Relaxed surfaces of MnFe4Si3 (Amm2)

Miller indices refer to the conventional cell with roughly a = 4.7 Å, b = 11.6 Å, c = 6.9 Å. A slab's termination, or an adsorbate's site, needn't be the most stable one. Unless it was free, the lattice is the bulk crystal's, which may come from another functional.

A (100) slab (24 Fe, 6 Mn and 18 Si atoms, net moment 66.4 μB), relaxed in r2SCAN with the first 18 atoms held:
48
Lattice="6.746 0 0 -3.2532 5.9097 0 0 0 28.2511" pbc="T T F"
Fe 3.851 2.636 11.797
Fe 0.452 4.645 11.797
Si 3.098 0.721 12.957
Mn 5.592 0.68 12.957
Fe 1.265 2.14 12.957
Si -0.862 3.062 12.957
Si 2.469 4.178 12.957
Mn -2.101 5.227 12.957
Fe 3.851 2.636 14.118
Fe 0.452 4.645 14.118
Fe 1.973 0.699 15.286
Si 4.472 0.667 15.286
Fe -0.339 2.066 15.286
Si 1.791 3.031 15.286
Si -1.572 4.24 15.286
Fe 3.009 5.091 15.286
Fe 3.851 2.636 16.454
Fe 0.452 4.645 16.454
Fe 3.834 2.651 7.23
Si 3.087 0.677 8.189
Si -0.833 3.091 8.197
Si 2.414 4.18 8.264
Mn 5.522 0.711 8.39
Mn -2.128 5.201 8.444
Fe 1.242 2.065 8.585
Fe 0.424 4.643 9.328
Fe 3.855 2.628 9.48
Si 4.394 0.636 10.627
Fe 1.933 0.725 10.629
Fe -0.267 1.909 10.633
Si -1.544 4.208 10.642
Fe 3.004 5.138 10.645
Si 1.823 3.129 10.656
Si 3.113 0.736 17.562
Mn 5.573 0.67 17.62
Fe 1.265 2.156 17.642
Si -0.891 3.066 17.56
Si 2.476 4.158 17.575
Mn -2.09 5.203 17.63
Fe 0.455 4.66 18.759
Fe 3.863 2.66 18.914
Fe 1.908 0.673 19.672
Fe -0.313 2.037 19.693
Fe 3.041 5.18 19.735
Si 4.427 0.733 20.059
Si 1.867 3.028 20.062
Si -1.573 4.2 20.087
Fe 0.512 4.638 21.03

A (011) slab (16 Fe, 4 Mn and 12 Si atoms, net moment 46.4 μB), relaxed in r2SCAN with the first 12 atoms held:
32
Lattice="4.657 0 0 0 6.746 0 0 0 24.9833" pbc="T T F"
Fe 2.329 3.592 10.937
Fe 0 1.989 11.011
Fe 1.16 6.148 11.508
Fe 3.497 6.148 11.508
Si 2.329 1.462 11.903
Si 0 4.116 11.934
Si 0 0.784 13.05
Si 2.329 4.825 13.112
Fe 1.16 2.801 13.516
Fe 3.497 2.801 13.516
Fe 2.329 0.244 13.963
Mn 0 5.354 14.099
Si 2.329 1.401 7.028
Si 0 4.303 7.011
Fe 1.156 6.228 7.665
Fe 3.501 6.228 7.665
Mn 0 1.964 7.808
Fe 2.329 3.713 7.862
Fe 2.329 1.522 9.5
Mn 0 4.305 9.498
Si 2.329 5.505 9.536
Si 0 0.193 9.567
Si 2.329 2.033 15.429
Mn 0 0.957 15.484
Si 0 3.448 15.52
Fe 2.329 4.513 15.491
Fe 2.329 6.722 16.769
Fe 0 5.131 17.196
Fe 1.157 2.578 17.361
Fe 3.5 2.578 17.361
Si 0 0.616 17.926
Si 2.329 4.551 17.898

A (001) slab (32 Fe, 8 Mn and 24 Si atoms, net moment 90.4 μB), relaxed in r2SCAN with the first 26 atoms held:
64
Lattice="4.657 0 0 0 11.615 0 0 0 28.0135" pbc="T T F"
Mn 0 4.468 11.522
Mn 0 7.147 11.522
Si 2.329 0 11.612
Fe 1.16 1.974 12.32
Fe 3.497 1.974 12.32
Fe 1.16 9.641 12.32
Fe 3.497 9.641 12.32
Si 0 0 12.944
Fe 2.329 4.465 13.129
Fe 2.329 7.15 13.129
Si 0 3.507 13.721
Si 0 8.108 13.721
Fe 2.329 0 14.005
Fe 0 5.808 14.009
Si 2.329 2.297 14.374
Si 2.329 9.318 14.374
Mn 0 1.339 14.954
Si 2.329 5.808 15.044
Mn 0 10.276 14.954
Fe 1.16 3.833 15.752
Fe 3.497 3.833 15.752
Fe 1.16 7.782 15.752
Fe 3.497 7.782 15.752
Si 0 5.808 16.377
Fe 2.329 1.342 16.562
Fe 2.329 10.273 16.562
Si 2.329 2.354 7.537
Si 2.329 9.261 7.537
Fe 2.329 0 7.783
Mn 0 1.479 8.013
Mn 0 10.136 8.013
Si 2.329 5.808 8.248
Fe 1.164 3.833 8.937
Fe 3.493 3.833 8.937
Fe 1.164 7.782 8.937
Fe 3.493 7.782 8.937
Si 0 5.808 9.324
Fe 2.329 1.415 9.753
Fe 2.329 10.2 9.753
Si 0 2.304 10.283
Si 0 9.311 10.283
Fe 0 0 10.515
Fe 2.329 5.808 10.699
Si 2.329 3.496 10.975
Si 2.329 8.119 10.975
Si 0 2.306 17.152
Si 0 9.309 17.152
Fe 0 0 17.401
Fe 2.329 5.808 17.503
Si 2.329 3.49 17.778
Si 2.329 8.125 17.778
Mn 0 4.448 18.352
Mn 0 7.167 18.352
Si 2.329 0 18.763
Fe 1.157 2.014 19.205
Fe 3.5 2.014 19.205
Fe 1.157 9.601 19.205
Fe 3.5 9.601 19.205
Si 0 0 19.821
Fe 2.329 4.499 19.922
Fe 2.329 7.116 19.922
Fe 0 5.808 20.466
Si 0 3.5 20.622
Si 0 8.115 20.622
